Relaxed structures from a DFT study of these cases:
- aniline adsorbed on amorphous SiO2 with 4.1 F per nm²
- the reaction F* + aniline → NHPh* + HF on amorphous SiO2 with 4.1 F per nm²
- the reaction aniline → NHPh* + H* (by N-H scission, opening one of the surface's Si-O bonds) on amorphous SiO2 with 4.1 F per nm²

They can include metastable forms and reference structures, such as a clean host or a free molecule. Learned potentials proposed many of the starting structures, and made any amorphous part.

A slab (C6F6H13NO54Si29), relaxed in r2SCAN+rVV10 with the first 34 atoms held:
109
Lattice="12.0481 0 0 -0.1842 12.0409 0 0 0 30" pbc="T T F"
H 6.495 8.504 6
H 1.397 2.37 6.221
H 5.891 4.253 6.189
H 11.44 11.547 6.236
O 0.269 11.59 6.618
O 0.771 2.226 6.933
O 8.161 3.645 7.092
H 10.634 4.226 7.212
Si 6.606 3.958 7.436
Si 6.571 8.685 7.449
Si 0.771 0.764 7.654
O 7.192 10.182 7.744
H 2.94 4.14 7.884
Si 9.444 3.98 8.027
O 5.941 2.668 8.148
O 7.549 7.546 8.092
O 5.076 8.57 8.086
O 2.237 0.405 8.21
O 6.488 5.182 8.481
O 9.145 0.083 8.704
O 11.695 0.874 8.784
O 9.067 5.368 8.81
O 3.884 10.753 8.875
O 9.703 2.679 8.951
Si 7.654 6.183 8.968
Si 7.948 10.878 9
Si 3.326 0.06 9.346
Si 10.2 1.178 9.301
Si 4.285 9.267 9.312
O 8.806 9.659 9.647
O 2.968 8.441 9.835
O 6.863 11.426 10.101
O 5.329 9.28 10.562
O 2.308 11.819 10.685
Si 3.015 4.299 9.327
O 3.019 5.893 9.468
O 4.471 1.163 9.66
Si 5.358 2.515 9.661
O 4.383 3.747 9.99
O 1.801 3.586 10.129
O 7.306 6.456 10.521
Si 2.839 7.024 10.575
O 6.534 2.618 10.786
O 10.349 1.104 10.903
Si 9.177 9.484 11.224
O 1.384 6.794 11.26
O 11.735 3.293 11.536
O 10.651 10.035 11.503
O 4.112 7.042 11.595
O 9.046 3.194 11.742
Si 1.306 3.325 11.652
O 9.001 7.967 11.74
Si 7.102 11.501 11.708
Si 10.461 2.383 11.902
Si 4.954 8.403 11.926
Si 7.621 2.444 11.972
Si 7.654 7.091 11.955
Si 1.997 0.299 12.129
O 7.969 0.871 12.052
O 8.135 10.345 12.101
O 1.954 1.929 12.194
O 0.311 11.825 12.347
O 6.393 7.954 12.526
O 1.713 4.593 12.598
Si 1.182 6.125 12.734
O 5.849 11.379 12.732
O 3.982 9.305 12.842
Si 11.395 10.631 12.806
O 7.971 5.94 13.041
O 2.737 11.641 13.267
O 10.716 1.862 13.398
O 11.727 6.079 13.375
O 0.196 9.378 13.365
O 7.115 2.815 13.469
H 4.475 2.733 13.722
H 5.403 5.011 13.744
O 1.913 7.237 13.674
O 10.345 11.288 13.871
Si 3.35 10.296 13.953
C 4.065 3.468 14.406
C 4.59 4.751 14.414
Si 1.132 8.498 14.351
Si 5.896 11.393 14.374
Si 10.266 0.743 14.459
Si 8.563 5.703 14.51
F 9.193 4.262 14.585
Si 7.374 1.94 14.823
O 6.198 0.843 14.943
O 8.747 1.084 14.868
Si 11.315 6.497 14.902
O 9.72 6.751 14.906
O 2.262 9.521 14.878
F 7.111 10.514 14.854
O 4.541 10.753 14.937
H 5.577 7.061 15.091
H 2.617 2.111 15.244
C 3.017 3.118 15.25
C 4.077 5.72 15.283
N 4.586 7.018 15.275
O 0.093 7.804 15.399
F 7.408 5.821 15.561
F 11.16 0.888 15.743
F 11.627 5.314 15.888
F 7.292 2.902 16.051
C 2.486 4.084 16.096
C 3.004 5.372 16.112
H 4.358 7.551 16.101
H 1.663 3.835 16.754
H 2.589 6.114 16.788

A slab (C6F6H13NO54Si29), relaxed in r2SCAN+rVV10 with the first 34 atoms held:
109
Lattice="12.0481 0 0 -0.1842 12.0409 0 0 0 30" pbc="T T F"
H 6.495 8.504 6
H 1.397 2.37 6.221
H 5.891 4.253 6.189
H 11.44 11.547 6.236
O 0.269 11.59 6.618
O 0.771 2.226 6.933
O 8.161 3.645 7.092
H 10.634 4.226 7.212
Si 6.606 3.958 7.436
Si 6.571 8.685 7.449
Si 0.771 0.764 7.654
O 7.192 10.182 7.744
H 2.94 4.14 7.884
Si 9.444 3.98 8.027
O 5.941 2.668 8.148
O 7.549 7.546 8.092
O 5.076 8.57 8.086
O 2.237 0.405 8.21
O 6.488 5.182 8.481
O 9.145 0.083 8.704
O 11.695 0.874 8.784
O 9.067 5.368 8.81
O 3.884 10.753 8.875
O 9.703 2.679 8.951
Si 7.654 6.183 8.968
Si 7.948 10.878 9
Si 3.326 0.06 9.346
Si 10.2 1.178 9.301
Si 4.285 9.267 9.312
O 8.806 9.659 9.647
O 2.968 8.441 9.835
O 6.863 11.426 10.101
O 5.329 9.28 10.562
O 2.308 11.819 10.685
Si 3.018 4.299 9.328
O 3.02 5.894 9.464
O 4.469 1.164 9.661
Si 5.361 2.515 9.663
O 4.388 3.749 9.989
O 1.809 3.587 10.138
O 7.306 6.455 10.52
Si 2.841 7.023 10.575
O 6.536 2.613 10.788
O 10.352 1.105 10.902
Si 9.175 9.479 11.224
O 1.392 6.786 11.267
O 11.739 3.293 11.536
O 10.649 10.033 11.507
O 4.118 7.04 11.59
O 9.047 3.192 11.745
Si 1.309 3.326 11.66
O 9.002 7.962 11.738
Si 7.101 11.499 11.709
Si 10.463 2.384 11.901
Si 4.964 8.399 11.921
Si 7.621 2.441 11.976
Si 7.658 7.082 11.959
Si 1.991 0.296 12.125
O 7.974 0.867 12.053
O 8.131 10.341 12.101
O 1.955 1.925 12.202
O 0.308 11.822 12.348
O 6.398 7.951 12.523
O 1.715 4.588 12.614
Si 1.187 6.123 12.745
O 5.847 11.38 12.733
Si 11.391 10.627 12.81
O 3.999 9.278 12.871
O 7.973 5.93 13.038
O 2.734 11.634 13.264
O 10.724 1.862 13.397
O 11.73 6.083 13.376
O 0.198 9.381 13.372
O 7.112 2.807 13.472
H 5.36 4.754 13.712
O 1.918 7.24 13.681
H 4.329 2.528 13.916
O 10.346 11.29 13.875
Si 3.356 10.29 13.959
C 4.566 4.6 14.433
Si 1.127 8.496 14.36
Si 5.903 11.391 14.377
Si 10.269 0.746 14.459
C 3.989 3.344 14.546
Si 8.54 5.708 14.522
F 9.176 4.266 14.597
Si 7.377 1.943 14.833
F 7.117 10.509 14.845
O 6.21 0.838 14.949
O 8.757 1.094 14.877
H 2.605 1.185 14.901
Si 11.302 6.495 14.903
O 9.71 6.752 14.903
O 2.265 9.517 14.88
O 4.539 10.765 14.937
H 4.595 6.633 15.142
C 4.134 5.656 15.226
O 0.085 7.801 15.401
C 2.955 3.116 15.463
N 2.417 1.852 15.63
F 7.385 5.829 15.563
F 11.182 0.895 15.734
F 11.617 5.307 15.881
H 1.485 1.797 16.008
F 7.294 2.903 16.06
C 3.099 5.437 16.13
C 2.513 4.186 16.25
H 2.744 6.247 16.758
H 1.712 4.025 16.963

A slab (C6F6H13NO54Si29), relaxed in r2SCAN+rVV10 with the first 34 atoms held:
109
Lattice="12.0481 0 0 -0.1842 12.0409 0 0 0 30" pbc="T T F"
H 6.495 8.504 6
H 1.397 2.37 6.221
H 5.891 4.253 6.189
H 11.44 11.547 6.236
O 0.269 11.59 6.618
O 0.771 2.226 6.933
O 8.161 3.645 7.092
H 10.634 4.226 7.212
Si 6.606 3.958 7.436
Si 6.571 8.685 7.449
Si 0.771 0.764 7.654
O 7.192 10.182 7.744
H 2.94 4.14 7.884
Si 9.444 3.98 8.027
O 5.941 2.668 8.148
O 7.549 7.546 8.092
O 5.076 8.57 8.086
O 2.237 0.405 8.21
O 6.488 5.182 8.481
O 9.145 0.083 8.704
O 11.695 0.874 8.784
O 9.067 5.368 8.81
O 3.884 10.753 8.875
O 9.703 2.679 8.951
Si 7.654 6.183 8.968
Si 7.948 10.878 9
Si 3.326 0.06 9.346
Si 10.2 1.178 9.301
Si 4.285 9.267 9.312
O 8.806 9.659 9.647
O 2.968 8.441 9.835
O 6.863 11.426 10.101
O 5.329 9.28 10.562
O 2.308 11.819 10.685
Si 3.014 4.301 9.328
O 3.011 5.895 9.473
O 4.47 1.164 9.66
Si 5.358 2.516 9.663
O 4.383 3.749 9.988
O 1.8 3.593 10.133
O 7.305 6.456 10.519
Si 2.841 7.026 10.582
O 6.531 2.615 10.793
O 10.351 1.104 10.902
Si 9.176 9.479 11.223
O 1.397 6.802 11.289
O 11.729 3.302 11.532
O 10.652 10.028 11.505
O 4.12 7.042 11.595
O 9.044 3.191 11.747
Si 1.3 3.326 11.654
O 9.003 7.962 11.738
Si 7.102 11.499 11.709
Si 10.46 2.385 11.899
Si 4.966 8.402 11.923
Si 7.618 2.441 11.979
Si 7.658 7.083 11.957
Si 1.993 0.296 12.126
O 7.972 0.867 12.054
O 8.136 10.343 12.1
O 1.938 1.922 12.182
O 0.311 11.815 12.349
O 6.4 7.952 12.524
O 1.706 4.586 12.613
O 5.85 11.378 12.735
Si 1.189 6.122 12.757
Si 11.4 10.618 12.807
O 4.002 9.277 12.877
O 7.976 5.929 13.034
O 2.739 11.631 13.256
O 10.729 1.858 13.393
O 11.728 6.091 13.386
O 0.209 9.367 13.359
O 7.12 2.804 13.48
H 4.424 2.439 13.672
O 1.926 7.22 13.715
H 5.244 4.775 13.854
O 10.357 11.279 13.878
Si 3.356 10.298 13.958
C 3.977 3.118 14.389
Si 1.134 8.495 14.364
Si 5.907 11.383 14.379
Si 10.28 0.739 14.453
C 4.434 4.427 14.483
Si 8.532 5.71 14.521
F 9.176 4.272 14.608
Si 7.389 1.935 14.836
F 7.115 10.491 14.843
O 8.771 1.088 14.879
Si 11.293 6.513 14.905
O 9.698 6.757 14.91
O 2.267 9.52 14.881
O 4.54 10.767 14.94
O 6.23 0.825 14.959
H 2.61 1.631 15.121
C 2.945 2.661 15.193
C 3.83 5.281 15.4
O 0.078 7.816 15.405
H 4.177 6.304 15.495
F 7.366 5.826 15.551
F 11.196 0.892 15.728
F 11.609 5.332 15.897
F 7.308 2.893 16.066
C 2.325 3.519 16.11
C 2.784 4.843 16.198
H 0.833 2.239 16.633
H 2.324 5.516 16.915
N 1.332 3.055 16.952
H 0.711 3.761 17.313

A slab (C6F6H13NO54Si29), relaxed in r2SCAN+rVV10 with the first 34 atoms held:
109
Lattice="12.0481 0 0 -0.1842 12.0409 0 0 0 30" pbc="T T F"
H 6.495 8.504 6
H 1.397 2.37 6.221
H 5.891 4.253 6.189
H 11.44 11.547 6.236
O 0.269 11.59 6.618
O 0.771 2.226 6.933
O 8.161 3.645 7.092
H 10.634 4.226 7.212
Si 6.606 3.958 7.436
Si 6.571 8.685 7.449
Si 0.771 0.764 7.654
O 7.192 10.182 7.744
H 2.94 4.14 7.884
Si 9.444 3.98 8.027
O 5.941 2.668 8.148
O 7.549 7.546 8.092
O 5.076 8.57 8.086
O 2.237 0.405 8.21
O 6.488 5.182 8.481
O 9.145 0.083 8.704
O 11.695 0.874 8.784
O 9.067 5.368 8.81
O 3.884 10.753 8.875
O 9.703 2.679 8.951
Si 7.654 6.183 8.968
Si 7.948 10.878 9
Si 3.326 0.06 9.346
Si 10.2 1.178 9.301
Si 4.285 9.267 9.312
O 8.806 9.659 9.647
O 2.968 8.441 9.835
O 6.863 11.426 10.101
O 5.329 9.28 10.562
O 2.308 11.819 10.685
Si 3.015 4.298 9.327
O 3.018 5.893 9.46
O 4.471 1.163 9.66
Si 5.356 2.516 9.66
O 4.386 3.751 9.988
O 1.807 3.581 10.133
O 7.312 6.448 10.525
Si 2.84 7.022 10.571
O 6.534 2.619 10.784
O 10.347 1.102 10.903
Si 9.178 9.477 11.224
O 1.388 6.787 11.257
O 11.734 3.294 11.533
O 10.654 10.021 11.507
O 4.118 7.039 11.584
Si 1.307 3.322 11.656
O 9 7.962 11.74
Si 7.102 11.496 11.708
O 9.047 3.189 11.751
Si 10.465 2.38 11.903
Si 4.96 8.398 11.921
Si 7.62 2.443 11.968
Si 7.658 7.082 11.964
Si 1.993 0.29 12.13
O 7.962 0.87 12.058
O 8.139 10.345 12.1
O 1.931 1.917 12.2
O 0.318 11.796 12.358
O 6.396 7.951 12.522
O 1.709 4.589 12.603
Si 1.186 6.124 12.734
O 5.849 11.371 12.731
Si 11.397 10.606 12.817
O 3.998 9.281 12.868
O 7.968 5.941 13.061
O 2.754 11.642 13.258
O 10.727 1.85 13.396
O 11.733 6.081 13.372
O 0.186 9.352 13.383
O 7.094 2.817 13.465
O 1.923 7.234 13.669
H 4.942 3.274 13.787
H 5.41 5.595 13.947
O 10.344 11.276 13.872
Si 3.353 10.295 13.954
N 4.024 3.37 14.193
Si 1.14 8.482 14.369
Si 5.897 11.392 14.372
Si 10.271 0.732 14.455
F 9.218 4.247 14.549
Si 8.575 5.689 14.524
H 3.708 2.518 14.628
C 4.644 5.647 14.713
Si 7.38 1.935 14.817
O 6.19 0.851 14.93
O 8.748 1.082 14.854
C 3.843 4.524 14.944
Si 11.327 6.48 14.907
O 9.734 6.739 14.912
O 2.257 9.531 14.872
F 7.117 10.529 14.859
O 4.54 10.76 14.939
H 5.152 7.636 15.308
O 0.105 7.782 15.415
C 4.489 6.793 15.475
F 7.46 5.762 15.61
F 11.155 0.88 15.744
C 2.834 4.608 15.911
F 11.639 5.277 15.868
F 7.287 2.9 16.041
H 2.188 3.753 16.087
C 3.511 6.862 16.462
C 2.681 5.764 16.664
H 3.401 7.754 17.066
H 1.907 5.8 17.42

A slab (C6F6H13NO54Si29), relaxed in r2SCAN+rVV10 with the first 34 atoms held:
109
Lattice="12.0481 0 0 -0.1842 12.0409 0 0 0 30" pbc="T T F"
H 6.495 8.504 6
H 1.397 2.37 6.221
H 5.891 4.253 6.189
H 11.44 11.547 6.236
O 0.269 11.59 6.618
O 0.771 2.226 6.933
O 8.161 3.645 7.092
H 10.634 4.226 7.212
Si 6.606 3.958 7.436
Si 6.571 8.685 7.449
Si 0.771 0.764 7.654
O 7.192 10.182 7.744
H 2.94 4.14 7.884
Si 9.444 3.98 8.027
O 5.941 2.668 8.148
O 7.549 7.546 8.092
O 5.076 8.57 8.086
O 2.237 0.405 8.21
O 6.488 5.182 8.481
O 9.145 0.083 8.704
O 11.695 0.874 8.784
O 9.067 5.368 8.81
O 3.884 10.753 8.875
O 9.703 2.679 8.951
Si 7.654 6.183 8.968
Si 7.948 10.878 9
Si 3.326 0.06 9.346
Si 10.2 1.178 9.301
Si 4.285 9.267 9.312
O 8.806 9.659 9.647
O 2.968 8.441 9.835
O 6.863 11.426 10.101
O 5.329 9.28 10.562
O 2.308 11.819 10.685
Si 3.009 4.297 9.329
O 2.998 5.892 9.467
O 4.471 1.164 9.66
Si 5.356 2.517 9.661
O 4.381 3.75 9.989
O 1.8 3.58 10.135
O 7.304 6.453 10.52
Si 2.846 7.023 10.579
O 6.534 2.62 10.786
O 10.347 1.103 10.903
Si 9.181 9.476 11.223
O 1.41 6.798 11.301
O 11.734 3.293 11.543
O 10.658 10.014 11.511
O 4.135 7.038 11.571
Si 1.306 3.315 11.66
O 9.001 7.959 11.736
Si 7.101 11.493 11.709
O 9.046 3.184 11.763
Si 10.465 2.375 11.91
Si 4.966 8.397 11.918
Si 7.615 2.439 11.974
Si 7.655 7.083 11.956
Si 1.996 0.286 12.132
O 7.96 0.866 12.059
O 8.141 10.343 12.099
O 1.945 1.913 12.191
O 0.318 11.798 12.357
O 6.401 7.954 12.526
O 1.729 4.573 12.613
O 5.849 11.361 12.733
Si 1.214 6.109 12.767
Si 11.403 10.603 12.818
O 4 9.261 12.88
O 7.959 5.929 13.042
O 2.749 11.618 13.254
O 10.735 1.841 13.399
O 11.753 6.074 13.391
O 0.21 9.348 13.371
O 7.085 2.809 13.468
H 5.444 4.493 13.67
O 1.95 7.204 13.73
H 4.148 2.494 13.945
O 10.354 11.269 13.879
Si 3.359 10.285 13.96
N 4.754 5.067 14.13
Si 1.143 8.478 14.372
Si 5.905 11.377 14.376
Si 10.277 0.728 14.463
Si 8.55 5.72 14.517
F 9.166 4.272 14.605
H 5.181 5.873 14.561
C 3.631 3.011 14.748
Si 7.376 1.93 14.823
F 7.121 10.499 14.847
O 6.213 0.825 14.944
O 8.757 1.09 14.857
Si 11.311 6.491 14.911
O 9.718 6.765 14.884
O 2.271 9.51 14.886
O 4.545 10.751 14.941
C 3.895 4.365 14.969
H 2.515 1.285 15.345
O 0.096 7.792 15.416
C 2.705 2.337 15.531
F 7.395 5.857 15.565
F 11.159 0.867 15.754
F 11.585 5.305 15.899
F 7.279 2.901 16.042
C 3.219 5.02 16.005
H 3.425 6.069 16.194
C 2.026 2.992 16.552
C 2.3 4.336 16.786
H 1.298 2.465 17.154
H 1.785 4.861 17.582

A slab (C6F6H13NO54Si29), relaxed in r2SCAN+rVV10 with the first 34 atoms held:
109
Lattice="12.0481 0 0 -0.1842 12.0409 0 0 0 30" pbc="T T F"
H 6.495 8.504 6
H 1.397 2.37 6.221
H 5.891 4.253 6.189
H 11.44 11.547 6.236
O 0.269 11.59 6.618
O 0.771 2.226 6.933
O 8.161 3.645 7.092
H 10.634 4.226 7.212
Si 6.606 3.958 7.436
Si 6.571 8.685 7.449
Si 0.771 0.764 7.654
O 7.192 10.182 7.744
H 2.94 4.14 7.884
Si 9.444 3.98 8.027
O 5.941 2.668 8.148
O 7.549 7.546 8.092
O 5.076 8.57 8.086
O 2.237 0.405 8.21
O 6.488 5.182 8.481
O 9.145 0.083 8.704
O 11.695 0.874 8.784
O 9.067 5.368 8.81
O 3.884 10.753 8.875
O 9.703 2.679 8.951
Si 7.654 6.183 8.968
Si 7.948 10.878 9
Si 3.326 0.06 9.346
Si 10.2 1.178 9.301
Si 4.285 9.267 9.312
O 8.806 9.659 9.647
O 2.968 8.441 9.835
O 6.863 11.426 10.101
O 5.329 9.28 10.562
O 2.308 11.819 10.685
Si 3.012 4.295 9.327
O 3.015 5.89 9.47
O 4.472 1.163 9.659
Si 5.357 2.515 9.66
O 4.381 3.746 9.99
O 1.801 3.574 10.126
O 7.306 6.454 10.521
Si 2.841 7.024 10.575
O 6.536 2.623 10.781
O 10.344 1.102 10.903
Si 9.178 9.483 11.224
O 1.389 6.792 11.265
O 11.735 3.285 11.54
O 10.655 10.024 11.507
O 4.116 7.041 11.593
Si 1.306 3.315 11.651
O 8.997 7.966 11.741
Si 7.101 11.501 11.708
O 9.045 3.192 11.752
Si 10.459 2.377 11.906
Si 4.953 8.407 11.925
Si 7.613 2.449 11.974
Si 7.652 7.09 11.956
Si 1.996 0.29 12.133
O 7.96 0.875 12.055
O 8.139 10.35 12.101
O 1.956 1.923 12.206
O 0.311 11.814 12.346
O 6.393 7.958 12.525
O 1.724 4.583 12.593
Si 1.193 6.116 12.735
O 5.848 11.374 12.731
O 3.972 9.309 12.829
Si 11.4 10.617 12.812
O 7.963 5.942 13.048
O 2.731 11.63 13.271
O 10.718 1.85 13.4
O 11.737 6.068 13.37
O 0.202 9.365 13.371
O 7.091 2.823 13.466
O 1.926 7.22 13.683
H 5.336 5.362 13.874
O 10.347 11.277 13.874
Si 3.348 10.285 13.957
H 4.211 3.185 14.061
Si 1.138 8.482 14.359
Si 5.887 11.398 14.372
Si 10.256 0.732 14.458
Si 8.567 5.693 14.51
F 9.197 4.25 14.567
C 4.581 5.209 14.637
C 3.942 3.983 14.745
O 8.732 1.078 14.848
Si 7.364 1.942 14.815
O 6.181 0.852 14.936
Si 11.323 6.478 14.899
O 9.729 6.739 14.897
O 2.262 9.511 14.885
F 7.101 10.523 14.863
O 4.535 10.757 14.938
H 5.802 7.475 15.036
N 4.846 7.511 15.357
O 0.097 7.785 15.402
C 4.251 6.257 15.503
F 7.433 5.808 15.58
C 2.953 3.777 15.701
F 11.133 0.879 15.752
H 2.451 2.82 15.779
F 11.628 5.285 15.872
F 7.292 2.9 16.046
H 4.768 8.101 16.172
C 3.259 6.047 16.465
C 2.618 4.819 16.558
H 2.997 6.853 17.144
H 1.852 4.677 17.31

A slab (C6F6H13NO54Si29), relaxed in r2SCAN+rVV10 with the first 34 atoms held:
109
Lattice="12.0481 0 0 -0.1842 12.0409 0 0 0 30" pbc="T T F"
H 6.495 8.504 6
H 1.397 2.37 6.221
H 5.891 4.253 6.189
H 11.44 11.547 6.236
O 0.269 11.59 6.618
O 0.771 2.226 6.933
O 8.161 3.645 7.092
H 10.634 4.226 7.212
Si 6.606 3.958 7.436
Si 6.571 8.685 7.449
Si 0.771 0.764 7.654
O 7.192 10.182 7.744
H 2.94 4.14 7.884
Si 9.444 3.98 8.027
O 5.941 2.668 8.148
O 7.549 7.546 8.092
O 5.076 8.57 8.086
O 2.237 0.405 8.21
O 6.488 5.182 8.481
O 9.145 0.083 8.704
O 11.695 0.874 8.784
O 9.067 5.368 8.81
O 3.884 10.753 8.875
O 9.703 2.679 8.951
Si 7.654 6.183 8.968
Si 7.948 10.878 9.001
Si 3.326 0.06 9.347
Si 10.2 1.178 9.301
Si 4.285 9.267 9.312
O 8.806 9.659 9.647
O 2.968 8.441 9.835
O 6.863 11.426 10.101
O 5.329 9.28 10.562
O 2.308 11.819 10.685
Si 2.979 4.283 9.342
O 2.867 5.868 9.551
O 4.464 1.176 9.664
Si 5.353 2.531 9.665
O 4.379 3.773 9.974
O 1.806 3.493 10.137
O 7.326 6.418 10.536
Si 2.819 7.044 10.629
O 6.529 2.646 10.795
O 10.352 1.077 10.897
Si 9.214 9.478 11.215
O 1.42 6.926 11.443
O 10.709 9.967 11.527
O 11.73 3.273 11.57
O 4.145 7.024 11.577
Si 1.3 3.293 11.67
O 9.014 7.962 11.711
Si 7.12 11.493 11.706
O 9.063 3.165 11.762
Si 10.466 2.339 11.915
Si 4.976 8.394 11.903
Si 7.613 2.462 11.986
Si 7.666 7.098 11.953
O 7.933 0.883 12.064
O 8.198 10.376 12.087
Si 2.021 0.252 12.155
O 1.887 1.877 12.234
O 6.417 7.992 12.486
O 0.423 11.611 12.499
O 1.743 4.593 12.571
O 5.88 11.313 12.734
Si 1.096 6.089 12.806
O 3.993 9.247 12.842
Si 11.391 10.492 12.898
O 11.579 5.85 13.174
O 7.952 6.058 13.157
O 2.891 11.687 13.227
O 10.772 1.703 13.357
O 7.141 2.855 13.491
O -0.008 9.186 13.597
Si 3.409 10.306 13.91
O 10.306 11.188 13.899
O 1.65 7.079 13.985
F 10.176 4.028 14.329
Si 10.248 0.654 14.448
Si 5.933 11.381 14.373
Si 10.924 5.401 14.602
Si 1.085 8.489 14.573
Si 8.195 6.438 14.712
O 8.744 1.066 14.833
Si 7.379 1.932 14.811
O 2.266 9.572 14.762
O 6.18 0.856 14.895
F 7.185 10.586 14.886
O 4.594 10.703 14.929
H 0.325 2.786 14.977
O 9.768 6.443 15.041
F 7.649 7.869 15.044
H 2.411 1.479 15.118
C 1.205 3.219 15.434
C 2.38 2.484 15.521
F 7.422 5.424 15.616
F 11.122 0.791 15.75
N -0.038 5.268 15.889
C 1.146 4.508 15.962
O 0.427 8.154 16.02
F 7.322 2.83 16.088
C 3.508 3.017 16.133
H 4.417 2.435 16.206
H 0.024 6.125 16.425
H 0.016 8.879 16.496
C 2.28 5.044 16.579
C 3.449 4.302 16.661
H 2.239 6.05 16.983
H 4.322 4.733 17.137

A slab (C6F5H12NO54Si29), relaxed in r2SCAN+rVV10 with the first 34 atoms held:
107
Lattice="12.0481 0 0 -0.1842 12.0409 0 0 0 30" pbc="T T F"
H 6.495 8.504 6
H 1.397 2.37 6.221
H 5.891 4.253 6.189
H 11.44 11.547 6.236
O 0.269 11.59 6.618
O 0.771 2.226 6.933
O 8.161 3.645 7.092
H 10.634 4.226 7.212
Si 6.606 3.958 7.436
Si 6.571 8.685 7.449
Si 0.771 0.764 7.654
O 7.192 10.182 7.744
H 2.94 4.14 7.884
Si 9.444 3.98 8.027
O 5.941 2.668 8.148
O 7.549 7.546 8.092
O 5.076 8.57 8.086
O 2.237 0.405 8.21
O 6.488 5.182 8.481
O 9.145 0.083 8.704
O 11.695 0.874 8.784
O 9.067 5.368 8.81
O 3.884 10.753 8.875
O 9.703 2.679 8.951
Si 7.654 6.183 8.968
Si 7.948 10.878 9
Si 3.326 0.06 9.346
Si 10.2 1.178 9.301
Si 4.285 9.267 9.312
O 8.806 9.659 9.647
O 2.968 8.441 9.835
O 6.863 11.426 10.101
O 5.329 9.28 10.562
O 2.308 11.819 10.685
Si 3.018 4.298 9.328
O 3.022 5.894 9.46
O 4.47 1.163 9.66
Si 5.361 2.514 9.662
O 4.385 3.746 9.99
O 1.808 3.594 10.147
O 7.309 6.456 10.519
Si 2.853 7.021 10.574
O 6.54 2.618 10.782
O 10.35 1.104 10.903
Si 9.181 9.478 11.222
O 1.411 6.778 11.277
O 10.659 10.023 11.493
O 11.743 3.284 11.556
O 4.131 7.035 11.585
Si 1.314 3.314 11.666
O 9.006 7.962 11.735
Si 7.102 11.496 11.709
O 9.047 3.186 11.76
Si 10.461 2.375 11.91
Si 4.971 8.398 11.922
Si 7.614 2.443 11.98
Si 7.663 7.081 11.959
Si 1.998 0.286 12.133
O 7.963 0.869 12.055
O 8.145 10.348 12.099
O 1.965 1.92 12.213
O 0.307 11.826 12.341
O 6.407 7.956 12.52
O 1.726 4.569 12.639
Si 1.185 6.11 12.744
O 5.847 11.363 12.729
Si 11.411 10.611 12.795
O 3.997 9.261 12.876
O 7.976 5.928 13.036
O 11.718 6.075 13.337
O 0.241 9.367 13.328
O 2.73 11.605 13.26
O 10.723 1.847 13.407
O 7.092 2.806 13.473
O 1.923 7.188 13.722
O 10.358 11.261 13.865
Si 3.347 10.273 13.963
Si 10.259 0.711 14.448
Si 1.123 8.474 14.358
Si 5.89 11.382 14.372
Si 8.536 5.707 14.524
F 9.142 4.25 14.601
Si 7.37 1.923 14.819
O 6.187 0.836 14.937
O 8.741 1.061 14.851
Si 11.312 6.445 14.893
O 9.712 6.74 14.901
O 2.264 9.488 14.885
F 7.112 10.515 14.851
O 4.534 10.749 14.938
H 11.957 4.252 15.377
O 0.039 7.81 15.368
F 7.368 5.827 15.554
F 11.148 0.862 15.74
N 11.743 5.116 15.855
F 7.29 2.872 16.058
H 11.622 2.798 17.137
C 11.392 4.934 17.203
H 11.085 7.034 17.6
C 11.368 3.652 17.755
C 11.054 6.028 18.005
C 11.013 3.47 19.082
C 10.69 5.831 19.33
H 11 2.468 19.493
C 10.669 4.556 19.879
H 10.425 6.689 19.936
H 10.389 4.41 20.915
